Relaxed crystal structures

SnF2 (C2/c), relaxed in r2SCAN+rVV10:
{"group": "C2/c", "cell": {"a": 13.137, "b": 4.719, "c": 13.656, "beta": 108.97}, "sites": [["Sn", "8f", 0.1167, 0.0419, 0.1869], ["Sn", "8f", 0.1272, 0.5057, 0.9427], ["F", "8f", 0.0277, 0.3118, 0.5771], ["F", "8f", 0.1124, 0.2192, 0.8194], ["F", "8f", 0.1795, 0.1643, 0.0456], ["F", "8f", 0.2352, 0.2534, 0.6912]]}

SnBr2 (Pnma), relaxed in r2SCAN+rVV10:
{"group": "Pnma", "cell": {"a": 8.585, "b": 4.189, "c": 10.429}, "sites": [["Sn", "4c", 0.1249, 0.25, 0.1687], ["Br", "4c", 0.0116, 0.25, 0.6796], ["Br", "4c", 0.3335, 0.25, 0.4483]]}

GeI2 (R-3m), relaxed in r2SCAN+rVV10:
{"group": "R-3m", "cell": {"a": 4.225, "c": 20.886}, "sites": [["Ge", "3a", 0, 0, 0], ["I", "6c", 0, 0, 0.2495]]}

PbI2 (R-3m), relaxed in r2SCAN+rVV10:
{"group": "R-3m", "cell": {"a": 4.568, "c": 42.528}, "sites": [["Pb", "3a", 0, 0, 0], ["Pb", "3b", 0, 0, 0.5], ["I", "6c", 0, 0, 0.1224], ["I", "6c", 0, 0, 0.2891]]}
